Relaxed structures from a DFT study of the 90° Shockley partial in Si (Fd-3m)

They can include metastable forms and reference structures, such as a clean host or a free molecule. Learned potentials proposed many of the starting structures, and made any amorphous part.

A clean dipole's atoms and cell (Si288), relaxed in r2SCAN:
288
Lattice="18.8602 -18.9094 0.0129 21.0645 18.9094 -0.0214 0 0 7.6996" pbc="T T T"
Si 19.641 -16.15 0.018
Si 21.829 -15.348 0.019
Si 15.073 -12.996 0.015
Si 21.739 -12.991 0.014
Si 17.294 -12.202 0.017
Si 23.924 -12.162 0.012
Si 10.55 -9.865 0.017
Si 17.263 -9.837 0.013
Si 23.9 -9.82 0.009
Si 19.489 -9.052 0.012
Si 19.52 -6.692 0.012
Si 26.128 -6.699 0
Si 8.26 -5.884 0.01
Si 15.071 -5.896 0.006
Si 21.748 -5.902 0.008
Si 28.341 -5.933 0.023
Si 28.385 -3.587 0.031
Si 15.169 -3.53 0.005
Si 21.854 -3.543 0.009
Si 3.68 -2.758 0.02
Si 17.443 -2.756 0.005
Si 24.089 -2.754 0.001
Si 17.74 -0.407 0.013
Si 1.082 0.396 0.03
Si 19.979 0.398 -0.005
Si 20.261 2.748 0.006
Si 34.017 2.705 0.014
Si 7.34 2.79 0.001
Si 13.745 2.894 0.016
Si 29.334 3.43 0.047
Si 22.511 3.543 0.006
Si 36.226 3.548 0.005
Si 15.955 3.605 0.007
Si 29.363 5.828 0.022
Si 16.016 5.94 0.01
Si 22.618 5.902 0.004
Si 31.61 6.643 0
Si 18.227 6.71 0.003
Si 24.863 6.677 0.007
Si 24.893 9.044 0.004
Si 11.644 9.062 -0.009
Si 18.249 9.057 0.005
Si 13.85 9.825 0.025
Si 20.457 9.849 -0.001
Si 27.129 9.827 0.015
Si 20.422 12.204 -0.003
Si 27.104 12.203 0.002
Si 16.021 12.941 -0.011
Si 22.631 12.994 -0.005
Si 22.537 15.353 -0.007
Si 18.105 16.134 -0.011
Si 3.348 -0.399 0.081
Si 7.63 0.427 0.072
Si 13.827 12.158 0.058
Si 30.598 -2.855 0.157
Si 13.35 0.612 0.263
Si 31.137 -0.611 0.662
Si 11.136 0.616 1.255
Si 33.341 -0.606 1.661
Si 11.721 -3.424 1.806
Si 10.579 2.867 1.76
Si 16.325 -16.146 1.942
Si 18.526 -15.345 1.944
Si 18.424 -12.988 1.939
Si 25.025 -12.96 1.923
Si 13.898 -12.255 1.939
Si 20.631 -12.198 1.937
Si 13.894 -9.863 1.93
Si 20.599 -9.842 1.934
Si 27.188 -9.82 1.907
Si 16.134 -9.063 1.94
Si 29.406 -9.096 1.926
Si 9.432 -9.042 1.944
Si 22.807 -9.042 1.935
Si 29.401 -6.777 1.933
Si 16.168 -6.686 1.942
Si 22.836 -6.692 1.933
Si 9.436 -6.637 1.931
Si 18.415 -5.907 1.938
Si 25.051 -5.91 1.926
Si 11.688 -5.824 1.87
Si 25.142 -3.558 1.928
Si 4.834 -3.535 1.949
Si 18.52 -3.544 1.94
Si 33.749 -2.896 1.929
Si 20.771 -2.752 1.93
Si 14.058 -2.701 1.909
Si 21.048 -0.4 1.913
Si 27.613 -0.429 1.884
Si 23.32 0.389 1.863
Si 37.709 0.402 1.915
Si 23.622 2.739 1.919
Si 4.076 2.76 1.934
Si 16.968 2.756 1.937
Si 32.734 3.385 1.931
Si 19.195 3.546 1.933
Si 25.916 3.489 1.916
Si 6.227 3.607 1.905
Si 12.713 3.73 1.921
Si 32.722 5.8 1.921
Si 19.298 5.901 1.929
Si 25.989 5.866 1.921
Si 12.736 6.037 1.931
Si 14.951 6.739 1.935
Si 21.522 6.697 1.928
Si 8.343 6.767 1.862
Si 28.268 9.028 1.938
Si 14.954 9.066 1.946
Si 21.556 9.057 1.927
Si 17.153 9.848 1.93
Si 23.781 9.845 1.926
Si 17.117 12.191 1.928
Si 23.756 12.21 1.924
Si 19.309 12.988 1.923
Si 25.979 13.008 1.927
Si 19.211 15.339 1.915
Si 21.397 16.142 1.916
Si 21.081 18.501 1.926
Si 31.594 -6.012 2.021
Si 27.358 -2.787 1.957
Si 7.058 -2.707 1.957
Si 14.531 -0.373 2.01
Si 4.479 0.413 2.001
Si 16.749 0.401 1.961
Si 30.385 2.644 2.032
Si 28.251 6.628 1.961
Si 31.576 -3.687 2.09
Si 6.792 -0.34 2.107
Si 29.81 0.338 2.323
Si 11.235 -0.342 3.463
Si 34.252 0.336 3.678
Si 9.469 3.683 3.695
Si 26.09 -9.07 3.839
Si 12.777 -9.032 3.847
Si 12.793 -6.632 3.825
Si 24.076 -2.76 3.848
Si 10.66 -2.649 3.754
Si 24.296 -0.405 3.824
Si 36.565 -0.417 3.784
Si 1.103 0.404 3.846
Si 26.514 0.369 3.776
Si 33.987 2.702 3.829
Si 13.686 2.783 3.828
Si 22.525 3.539 3.845
Si 36.211 3.531 3.836
Si 22.63 5.903 3.848
Si 9.451 6.007 3.764
Si 24.877 6.682 3.844
Si 24.911 9.059 3.846
Si 20.413 12.194 3.848
Si 27.147 12.251 3.847
Si 22.621 12.984 3.846
Si 22.519 15.341 3.841
Si 18.108 16.145 3.838
Si 19.648 -16.146 3.869
Si 21.833 -15.343 3.87
Si 15.065 -13.012 3.859
Si 21.735 -12.992 3.863
Si 17.289 -12.214 3.861
Si 23.927 -12.195 3.858
Si 10.548 -9.872 3.864
Si 23.891 -9.852 3.856
Si 17.263 -9.849 3.859
Si 19.489 -9.061 3.858
Si 19.522 -6.701 3.857
Si 26.094 -6.743 3.85
Si 28.309 -6.041 3.854
Si 15.055 -5.87 3.864
Si 21.747 -5.905 3.856
Si 8.323 -5.804 3.864
Si 28.332 -3.734 3.863
Si 21.85 -3.55 3.852
Si 34.817 -3.611 3.88
Si 15.129 -3.493 3.87
Si 8.311 -3.389 3.855
Si 3.655 -2.767 3.865
Si 17.423 -2.743 3.867
Si 3.335 -0.407 3.87
Si 17.725 -0.393 3.922
Si 13.432 0.425 3.901
Si 19.997 0.396 3.872
Si 20.274 2.748 3.855
Si 26.986 2.697 3.877
Si 7.296 2.892 3.857
Si 15.903 3.554 3.857
Si 29.357 5.82 3.916
Si 15.994 5.906 3.859
Si 31.609 6.633 3.855
Si 18.209 6.688 3.853
Si 11.643 6.773 3.852
Si 18.238 9.038 3.851
Si 11.639 9.092 3.859
Si 13.857 9.816 3.878
Si 20.446 9.838 3.852
Si 27.151 9.859 3.855
Si 13.841 12.139 3.91
Si 16.02 12.956 3.862
Si 30.465 -2.871 4.025
Si 29.324 3.42 3.98
Si 7.704 0.602 4.123
Si 29.908 -0.62 4.531
Si 9.908 0.607 5.124
Si 27.694 -0.616 5.522
Si 10.446 2.851 5.628
Si 11.711 -3.435 5.739
Si 33.414 -0.431 5.714
Si 37.696 0.394 5.704
Si 8.357 6.747 5.714
Si 21.102 18.509 5.742
Si 16.3 -16.156 5.787
Si 18.508 -15.357 5.792
Si 18.414 -12.998 5.79
Si 25.024 -12.945 5.796
Si 13.941 -12.207 5.784
Si 20.622 -12.208 5.789
Si 20.588 -9.853 5.786
Si 13.916 -9.831 5.771
Si 27.195 -9.829 5.76
Si 22.796 -9.061 5.78
Si 29.4 -9.066 5.794
Si 9.43 -9.048 5.79
Si 16.151 -9.048 5.782
Si 16.182 -6.681 5.778
Si 22.818 -6.714 5.782
Si 29.398 -6.744 5.802
Si 9.435 -6.647 5.786
Si 31.602 -6.002 5.844
Si 18.426 -5.906 5.781
Si 25.028 -5.944 5.775
Si 11.682 -5.832 5.764
Si 4.819 -3.552 5.78
Si 25.09 -3.609 5.778
Si 18.533 -3.547 5.779
Si 27.299 -2.898 5.768
Si 20.784 -2.752 5.779
Si 33.704 -2.794 5.784
Si 7.028 -2.709 5.771
Si 14.019 -2.696 5.818
Si 21.066 -0.402 5.79
Si 4.319 0.407 5.822
Si 16.59 0.407 5.845
Si 23.304 0.402 5.772
Si 16.956 2.75 5.784
Si 4.08 2.772 5.783
Si 23.601 2.752 5.78
Si 19.191 3.539 5.776
Si 25.875 3.526 5.781
Si 32.859 3.507 5.787
Si 6.236 3.629 5.8
Si 12.659 3.583 5.754
Si 12.704 5.929 5.762
Si 19.296 5.898 5.777
Si 25.974 5.892 5.78
Si 32.785 5.88 5.775
Si 14.916 6.695 5.785
Si 21.524 6.688 5.774
Si 28.23 6.663 5.81
Si 14.937 9.035 5.799
Si 21.556 9.048 5.774
Si 28.259 9.049 5.787
Si 17.145 9.816 5.777
Si 23.781 9.833 5.773
Si 17.121 12.158 5.773
Si 23.751 12.198 5.768
Si 19.306 12.987 5.771
Si 25.972 12.992 5.77
Si 19.215 15.344 5.766
Si 21.403 16.146 5.767
Si 31.579 -3.679 5.897
Si 6.527 -0.375 5.883
Si 14.267 -0.334 5.947
Si 30.636 2.678 5.889
Si 31.23 0.369 6.176
Si 9.814 -0.374 7.31
Si 26.777 0.33 7.538
Si 10.409 -2.682 7.597
Si 24.454 -0.411 7.639
Si 34.518 0.371 7.601
Si 9.465 3.675 7.587
Si 9.442 5.998 7.641
Si 12.786 -9.053 7.698
Si 26.107 -9.039 7.685
Si 12.815 -6.667 7.675
Si 34.808 -3.633 7.684
Si 8.186 -3.51 7.699
Si 36.726 -0.411 7.663
Si 27.026 2.691 7.667
Si 11.647 6.74 7.682

A clean dipole's atoms and cell (Si288), relaxed in r2SCAN:
288
Lattice="18.8433 -18.9121 -0.0004 21.0148 18.9121 -0.0003 0 0 7.6996" pbc="T T T"
Si 23.083 -12.992 0.045
Si 18.672 -12.201 0.042
Si 25.256 -12.158 0.035
Si 11.93 -9.848 0.035
Si 14.169 -9.048 0.002
Si 9.706 -5.787 0.049
Si 30.719 5.797 0.05
Si 26.256 9.058 0.002
Si 28.495 9.858 0.035
Si 15.17 12.169 0.037
Si 21.754 12.212 0.043
Si 17.342 13.002 0.046
Si 21.007 -16.152 0.106
Si 16.556 -15.348 0.098
Si 16.457 -12.989 0.052
Si 7.475 -6.655 0.055
Si 9.696 -3.371 0.069
Si 31.778 -2.886 0.129
Si 5.067 -2.748 0.112
Si 35.359 2.758 0.113
Si 8.648 2.897 0.128
Si 30.729 3.381 0.07
Si 4.34 3.568 0.103
Si 32.95 6.665 0.055
Si 23.969 12.999 0.052
Si 17.242 15.355 0.105
Si 23.87 15.359 0.098
Si 19.419 16.162 0.108
Si 37.945 -0.393 0.2
Si 2.481 0.403 0.199
Si 4.739 -0.392 0.265
Si 35.688 0.402 0.266
Si 31.335 -0.608 0.535
Si 9.091 0.619 0.533
Si 29.064 -0.618 1.423
Si 11.361 0.628 1.422
Si 15.745 -0.395 1.687
Si 22.416 -0.385 1.749
Si 18.008 0.395 1.749
Si 24.679 0.406 1.688
Si 26.371 -5.923 1.84
Si 26.433 -3.585 1.799
Si 13.15 -3.473 1.823
Si 19.902 -3.54 1.823
Si 28.648 -2.899 1.783
Si 15.45 -2.741 1.816
Si 22.138 -2.734 1.812
Si 18.287 2.745 1.811
Si 24.975 2.751 1.816
Si 11.777 2.91 1.781
Si 27.276 3.483 1.823
Si 13.991 3.596 1.799
Si 20.523 3.551 1.823
Si 14.054 5.934 1.84
Si 15.295 -9.838 1.931
Si 21.948 -9.844 1.916
Si 28.521 -9.797 1.862
Si 17.527 -9.054 1.918
Si 24.143 -9.037 1.905
Si 30.739 -6.787 1.858
Si 17.56 -6.691 1.874
Si 24.165 -6.693 1.863
Si 13.086 -5.853 1.879
Si 19.793 -5.899 1.864
Si 20.631 5.91 1.864
Si 27.339 5.864 1.88
Si 16.259 6.703 1.863
Si 22.864 6.701 1.875
Si 9.686 6.799 1.858
Si 16.282 9.047 1.906
Si 22.898 9.064 1.918
Si 11.904 9.809 1.863
Si 25.13 9.848 1.931
Si 18.478 9.854 1.917
Si 17.695 -16.142 2.03
Si 19.892 -15.349 2.023
Si 13.092 -13.016 1.985
Si 19.787 -12.993 1.973
Si 15.319 -12.209 1.971
Si 21.984 -12.198 1.964
Si 10.815 -9.024 1.961
Si 10.828 -6.62 1.962
Si 32.917 -5.981 1.967
Si 6.319 -5.886 1.985
Si 32.858 -3.65 2.042
Si 6.245 -3.513 2.024
Si 34.987 -2.758 2.041
Si 8.466 -2.648 2.031
Si 31.96 2.659 2.031
Si 5.439 2.769 2.039
Si 34.181 3.524 2.024
Si 7.567 3.661 2.041
Si 7.508 5.992 1.967
Si 29.597 6.63 1.962
Si 29.61 9.035 1.961
Si 18.441 12.209 1.965
Si 25.107 12.219 1.971
Si 20.639 13.004 1.974
Si 20.534 15.359 2.024
Si 22.731 16.152 2.03
Si 1.41 -0.4 2.118
Si 39.016 0.41 2.118
Si 34.621 -0.411 2.215
Si 5.806 0.422 2.213
Si 8.086 -0.31 2.393
Si 32.34 0.322 2.394
Si 12.375 -0.304 3.417
Si 28.05 0.314 3.418
Si 25.755 -0.395 3.588
Si 14.669 0.406 3.587
Si 29.651 -3.747 3.734
Si 16.553 -3.538 3.747
Si 23.204 -3.529 3.74
Si 18.815 -2.75 3.744
Si 25.426 -2.738 3.716
Si 12.025 -2.646 3.739
Si 19.084 -0.399 3.68
Si 21.34 0.409 3.68
Si 14.998 2.749 3.716
Si 28.4 2.656 3.74
Si 21.61 2.761 3.744
Si 17.221 3.54 3.74
Si 23.872 3.549 3.747
Si 10.774 3.758 3.732
Si 18.639 -9.841 3.848
Si 25.226 -9.824 3.835
Si 20.854 -9.048 3.836
Si 27.423 -9.049 3.789
Si 14.199 -6.667 3.809
Si 20.885 -6.689 3.794
Si 27.426 -6.728 3.769
Si 29.645 -6.052 3.771
Si 16.453 -5.901 3.794
Si 23.1 -5.885 3.783
Si 17.325 5.896 3.783
Si 23.971 5.912 3.794
Si 10.78 6.063 3.771
Si 12.999 6.74 3.769
Si 19.539 6.7 3.794
Si 26.226 6.677 3.809
Si 13.002 9.06 3.79
Si 19.571 9.059 3.837
Si 15.199 9.835 3.835
Si 21.786 9.852 3.849
Si 16.556 -15.348 3.947
Si 16.457 -12.989 3.902
Si 23.083 -12.991 3.895
Si 18.672 -12.201 3.892
Si 25.256 -12.158 3.885
Si 11.93 -9.848 3.885
Si 14.17 -9.048 3.851
Si 7.476 -6.655 3.905
Si 9.706 -5.787 3.899
Si 9.696 -3.371 3.919
Si 30.729 3.381 3.92
Si 30.719 5.797 3.899
Si 32.95 6.665 3.905
Si 26.256 9.058 3.852
Si 28.495 9.858 3.885
Si 15.17 12.169 3.887
Si 21.754 12.212 3.893
Si 17.342 13.002 3.896
Si 23.969 12.999 3.902
Si 23.871 15.359 3.948
Si 21.007 -16.152 3.956
Si 31.778 -2.886 3.979
Si 5.067 -2.748 3.962
Si 37.945 -0.393 4.049
Si 2.481 0.403 4.049
Si 35.359 2.758 3.962
Si 8.647 2.897 3.978
Si 4.34 3.568 3.953
Si 17.242 15.355 3.955
Si 19.419 16.162 3.958
Si 4.738 -0.392 4.114
Si 35.688 0.402 4.115
Si 31.336 -0.608 4.385
Si 9.09 0.619 4.384
Si 29.065 -0.618 5.273
Si 11.361 0.628 5.272
Si 15.745 -0.395 5.536
Si 24.679 0.406 5.537
Si 26.434 -3.585 5.649
Si 28.648 -2.899 5.633
Si 22.417 -0.385 5.598
Si 18.008 0.395 5.598
Si 11.776 2.91 5.631
Si 13.991 3.596 5.649
Si 28.521 -9.797 5.712
Si 30.739 -6.787 5.708
Si 17.56 -6.691 5.724
Si 24.165 -6.693 5.712
Si 13.086 -5.853 5.729
Si 19.793 -5.899 5.714
Si 26.371 -5.923 5.69
Si 13.15 -3.473 5.672
Si 19.902 -3.54 5.673
Si 15.45 -2.741 5.666
Si 22.138 -2.734 5.661
Si 18.286 2.745 5.661
Si 24.975 2.751 5.666
Si 27.276 3.483 5.673
Si 20.523 3.551 5.673
Si 14.054 5.934 5.69
Si 20.631 5.91 5.714
Si 27.339 5.864 5.729
Si 16.259 6.703 5.713
Si 22.864 6.701 5.724
Si 9.686 6.798 5.708
Si 11.904 9.809 5.713
Si 13.092 -13.016 5.835
Si 19.787 -12.993 5.823
Si 15.319 -12.209 5.821
Si 21.984 -12.198 5.814
Si 15.295 -9.838 5.781
Si 21.947 -9.843 5.766
Si 17.527 -9.054 5.767
Si 10.815 -9.024 5.811
Si 24.143 -9.037 5.755
Si 10.828 -6.619 5.812
Si 32.917 -5.982 5.817
Si 6.319 -5.886 5.835
Si 7.508 5.992 5.816
Si 29.597 6.63 5.812
Si 16.282 9.047 5.756
Si 29.61 9.035 5.811
Si 22.898 9.064 5.768
Si 25.13 9.848 5.781
Si 18.478 9.854 5.767
Si 18.441 12.209 5.815
Si 25.106 12.219 5.821
Si 20.639 13.004 5.824
Si 17.695 -16.142 5.88
Si 19.892 -15.349 5.873
Si 32.858 -3.65 5.892
Si 6.245 -3.514 5.874
Si 34.987 -2.758 5.89
Si 8.466 -2.649 5.881
Si 31.96 2.659 5.881
Si 5.438 2.768 5.889
Si 34.181 3.524 5.874
Si 7.567 3.661 5.891
Si 20.534 15.359 5.874
Si 22.731 16.152 5.88
Si 1.41 -0.4 5.968
Si 39.016 0.41 5.968
Si 34.621 -0.411 6.064
Si 5.805 0.421 6.063
Si 8.086 -0.311 6.243
Si 32.34 0.322 6.244
Si 12.375 -0.304 7.267
Si 28.05 0.315 7.267
Si 25.755 -0.395 7.438
Si 14.669 0.406 7.437
Si 19.084 -0.399 7.53
Si 21.34 0.409 7.53
Si 27.423 -9.049 7.639
Si 20.885 -6.689 7.644
Si 27.426 -6.729 7.619
Si 29.645 -6.052 7.621
Si 16.453 -5.901 7.644
Si 23.1 -5.885 7.632
Si 29.651 -3.747 7.584
Si 16.553 -3.538 7.597
Si 23.204 -3.529 7.59
Si 18.815 -2.75 7.593
Si 25.426 -2.738 7.566
Si 12.026 -2.646 7.589
Si 14.998 2.749 7.566
Si 28.4 2.656 7.59
Si 21.61 2.761 7.594
Si 17.221 3.539 7.59
Si 23.872 3.549 7.597
Si 10.774 3.758 7.582
Si 17.325 5.896 7.633
Si 23.971 5.912 7.644
Si 10.78 6.063 7.621
Si 12.999 6.74 7.619
Si 19.539 6.7 7.644
Si 13.002 9.06 7.64
Si 18.639 -9.841 7.697
Si 25.226 -9.824 7.685
Si 20.854 -9.048 7.686
Si 14.199 -6.667 7.659
Si 26.226 6.677 7.659
Si 19.571 9.059 7.687
Si 15.199 9.835 7.685
Si 21.786 9.852 7.698

A clean dipole's atoms and cell (Si288), relaxed in r2SCAN:
288
Lattice="18.8429 -18.9116 -0.0005 21.0162 18.9116 -0.0002 0 0 7.6996" pbc="T T T"
Si 23.629 -12.996 0.048
Si 19.217 -12.206 0.045
Si 25.802 -12.163 0.038
Si 12.476 -9.853 0.038
Si 19.185 -9.846 0.001
Si 14.716 -9.052 0.004
Si 26.803 9.053 0.004
Si 22.333 9.847 0.001
Si 29.042 9.853 0.038
Si 15.716 12.164 0.039
Si 22.301 12.207 0.045
Si 17.889 12.997 0.048
Si 21.553 -16.156 0.109
Si 17.101 -15.353 0.1
Si 17.002 -12.993 0.054
Si 12.481 -12.252 0.057
Si 8.021 -6.659 0.057
Si 10.252 -5.791 0.052
Si 10.242 -3.375 0.072
Si 32.324 -2.891 0.131
Si 5.613 -2.752 0.115
Si 35.906 2.753 0.115
Si 9.194 2.892 0.131
Si 31.276 3.376 0.072
Si 4.886 3.563 0.107
Si 31.266 5.792 0.052
Si 24.516 12.994 0.054
Si 17.789 15.35 0.107
Si 24.417 15.354 0.1
Si 19.966 16.157 0.11
Si 38.492 -0.397 0.202
Si 3.027 0.398 0.202
Si 5.284 -0.397 0.268
Si 36.234 0.398 0.268
Si 31.882 -0.613 0.537
Si 9.637 0.614 0.537
Si 29.611 -0.623 1.425
Si 11.907 0.623 1.425
Si 16.292 -0.4 1.69
Si 25.226 0.401 1.689
Si 26.918 -5.928 1.842
Si 26.98 -3.59 1.802
Si 13.696 -3.477 1.826
Si 20.449 -3.545 1.825
Si 29.195 -2.904 1.785
Si 15.997 -2.745 1.819
Si 22.685 -2.739 1.814
Si 22.964 -0.39 1.751
Si 18.554 0.391 1.751
Si 18.834 2.74 1.814
Si 25.522 2.746 1.818
Si 12.323 2.905 1.785
Si 21.07 3.546 1.825
Si 27.823 3.478 1.825
Si 14.538 3.591 1.802
Si 14.601 5.929 1.842
Si 15.841 -9.842 1.934
Si 22.494 -9.848 1.919
Si 18.073 -9.059 1.92
Si 24.69 -9.042 1.907
Si 31.285 -6.792 1.86
Si 18.107 -6.695 1.877
Si 24.712 -6.698 1.865
Si 13.632 -5.858 1.882
Si 20.34 -5.904 1.867
Si 21.178 5.905 1.867
Si 27.886 5.859 1.882
Si 16.806 6.698 1.865
Si 23.411 6.696 1.877
Si 10.233 6.793 1.861
Si 16.829 9.042 1.908
Si 10.224 9.109 1.865
Si 23.445 9.059 1.92
Si 12.451 9.803 1.865
Si 19.025 9.849 1.919
Si 25.677 9.843 1.934
Si 18.24 -16.146 2.033
Si 20.438 -15.353 2.026
Si 13.638 -13.02 1.988
Si 20.332 -12.997 1.976
Si 15.865 -12.213 1.973
Si 22.53 -12.203 1.967
Si 11.361 -9.029 1.964
Si 11.374 -6.624 1.965
Si 6.864 -5.89 1.988
Si 33.405 -3.655 2.043
Si 6.791 -3.518 2.027
Si 35.534 -2.763 2.042
Si 9.012 -2.653 2.034
Si 32.507 2.654 2.033
Si 5.984 2.764 2.042
Si 34.728 3.519 2.026
Si 8.113 3.656 2.044
Si 8.054 5.987 1.97
Si 30.144 6.625 1.964
Si 30.158 9.03 1.964
Si 18.988 12.204 1.967
Si 25.654 12.214 1.973
Si 14.621 12.925 1.97
Si 21.186 12.999 1.976
Si 21.081 15.354 2.026
Si 23.278 16.147 2.033
Si 18.547 -18.506 2.12
Si 1.956 -0.404 2.121
Si 35.167 -0.416 2.217
Si 6.351 0.417 2.216
Si 8.632 -0.315 2.396
Si 32.887 0.317 2.396
Si 12.921 -0.309 3.42
Si 28.597 0.31 3.419
Si 26.302 -0.4 3.589
Si 15.216 0.401 3.59
Si 30.198 -3.752 3.735
Si 17.099 -3.543 3.75
Si 23.751 -3.534 3.742
Si 19.361 -2.755 3.746
Si 12.572 -2.65 3.742
Si 25.973 -2.743 3.718
Si 19.631 -0.404 3.682
Si 21.887 0.404 3.682
Si 15.545 2.744 3.718
Si 28.947 2.651 3.742
Si 22.157 2.756 3.746
Si 17.768 3.535 3.742
Si 24.419 3.544 3.749
Si 11.32 3.753 3.736
Si 25.772 -9.829 3.837
Si 21.4 -9.053 3.839
Si 27.969 -9.054 3.792
Si 14.745 -6.671 3.811
Si 21.432 -6.694 3.796
Si 27.972 -6.734 3.771
Si 30.192 -6.057 3.773
Si 17 -5.906 3.796
Si 23.647 -5.89 3.785
Si 17.872 5.891 3.785
Si 24.519 5.907 3.796
Si 11.327 6.058 3.774
Si 13.546 6.735 3.772
Si 20.086 6.695 3.796
Si 26.773 6.672 3.811
Si 13.549 9.055 3.792
Si 20.118 9.054 3.839
Si 15.746 9.83 3.838
Si 17.101 -15.353 3.95
Si 17.002 -12.993 3.904
Si 23.629 -12.996 3.898
Si 12.481 -12.252 3.907
Si 19.217 -12.206 3.895
Si 25.802 -12.163 3.888
Si 12.476 -9.853 3.888
Si 19.185 -9.846 3.85
Si 14.716 -9.052 3.854
Si 8.021 -6.659 3.907
Si 10.252 -5.791 3.902
Si 10.242 -3.375 3.922
Si 31.276 3.376 3.922
Si 31.266 5.792 3.901
Si 26.803 9.053 3.854
Si 22.333 9.847 3.851
Si 29.042 9.853 3.888
Si 15.716 12.164 3.889
Si 22.301 12.207 3.895
Si 17.889 12.997 3.898
Si 24.516 12.994 3.904
Si 24.417 15.354 3.95
Si 21.553 -16.156 3.959
Si 32.324 -2.891 3.981
Si 5.613 -2.752 3.965
Si 35.906 2.753 3.965
Si 9.194 2.892 3.981
Si 4.886 3.563 3.957
Si 17.789 15.35 3.957
Si 19.966 16.157 3.96
Si 5.284 -0.397 4.117
Si 38.492 -0.397 4.052
Si 3.027 0.398 4.052
Si 36.234 0.398 4.118
Si 31.882 -0.613 4.387
Si 9.636 0.614 4.387
Si 29.611 -0.623 5.274
Si 11.907 0.623 5.275
Si 16.292 -0.4 5.539
Si 25.226 0.401 5.539
Si 29.195 -2.904 5.634
Si 22.964 -0.39 5.601
Si 18.555 0.391 5.601
Si 12.323 2.905 5.635
Si 31.285 -6.792 5.71
Si 18.107 -6.695 5.726
Si 24.712 -6.698 5.715
Si 13.632 -5.858 5.732
Si 20.34 -5.904 5.716
Si 26.918 -5.928 5.692
Si 26.98 -3.59 5.651
Si 13.696 -3.477 5.675
Si 20.449 -3.545 5.675
Si 15.997 -2.745 5.668
Si 22.685 -2.739 5.664
Si 18.834 2.74 5.664
Si 25.522 2.746 5.668
Si 21.07 3.546 5.675
Si 27.823 3.478 5.675
Si 14.538 3.591 5.652
Si 14.601 5.929 5.692
Si 21.178 5.905 5.716
Si 27.886 5.859 5.732
Si 16.806 6.698 5.715
Si 23.411 6.696 5.726
Si 10.233 6.793 5.71
Si 10.224 9.109 5.715
Si 12.451 9.803 5.715
Si 13.638 -13.02 5.838
Si 20.332 -12.998 5.826
Si 15.865 -12.213 5.823
Si 22.53 -12.203 5.816
Si 15.841 -9.842 5.783
Si 22.494 -9.848 5.769
Si 18.073 -9.058 5.77
Si 11.361 -9.029 5.814
Si 24.69 -9.042 5.757
Si 11.374 -6.624 5.814
Si 6.864 -5.89 5.838
Si 8.054 5.987 5.82
Si 30.144 6.625 5.814
Si 16.829 9.042 5.758
Si 30.158 9.03 5.814
Si 23.445 9.059 5.77
Si 19.025 9.849 5.769
Si 25.677 9.843 5.783
Si 18.988 12.204 5.817
Si 25.654 12.214 5.823
Si 14.621 12.925 5.819
Si 21.186 12.999 5.826
Si 18.24 -16.146 5.883
Si 20.438 -15.353 5.876
Si 33.405 -3.655 5.893
Si 6.791 -3.518 5.877
Si 35.534 -2.763 5.892
Si 9.012 -2.653 5.884
Si 32.507 2.654 5.883
Si 5.984 2.764 5.892
Si 34.728 3.519 5.876
Si 8.113 3.656 5.893
Si 21.081 15.354 5.876
Si 23.278 16.147 5.883
Si 18.547 -18.506 5.97
Si 1.956 -0.404 5.971
Si 35.167 -0.416 6.067
Si 6.351 0.417 6.066
Si 8.632 -0.315 6.246
Si 32.886 0.317 6.246
Si 12.921 -0.309 7.27
Si 28.597 0.31 7.269
Si 26.302 -0.4 7.439
Si 15.216 0.401 7.44
Si 19.631 -0.404 7.532
Si 21.887 0.404 7.532
Si 27.969 -9.054 7.641
Si 21.432 -6.694 7.646
Si 27.973 -6.734 7.621
Si 30.192 -6.057 7.623
Si 17 -5.906 7.646
Si 23.647 -5.89 7.635
Si 30.198 -3.752 7.585
Si 17.099 -3.543 7.599
Si 23.751 -3.534 7.592
Si 19.361 -2.755 7.596
Si 12.572 -2.65 7.592
Si 25.973 -2.743 7.568
Si 15.545 2.744 7.568
Si 28.947 2.651 7.592
Si 22.157 2.756 7.596
Si 17.768 3.534 7.592
Si 24.419 3.544 7.599
Si 11.32 3.753 7.586
Si 17.872 5.891 7.635
Si 24.519 5.907 7.646
Si 11.327 6.058 7.623
Si 13.546 6.735 7.622
Si 20.086 6.695 7.646
Si 13.549 9.055 7.642
Si 25.772 -9.829 7.687
Si 21.4 -9.053 7.689
Si 14.745 -6.671 7.661
Si 26.773 6.672 7.661
Si 20.118 9.054 7.689
Si 15.746 9.83 7.688

The stacking fault alone (Si12), relaxed in r2SCAN:
{"group": "R-3m", "cell": {"a": 3.85, "c": 56.708}, "sites": [["Si", "6c", 0, 0, 0.0623], ["Si", "6c", 0, 0, 0.1039], ["Si", "6c", 0, 0, 0.1737], ["Si", "6c", 0, 0, 0.2155], ["Si", "6c", 0, 0, 0.3403], ["Si", "6c", 0, 0, 0.3818]]}
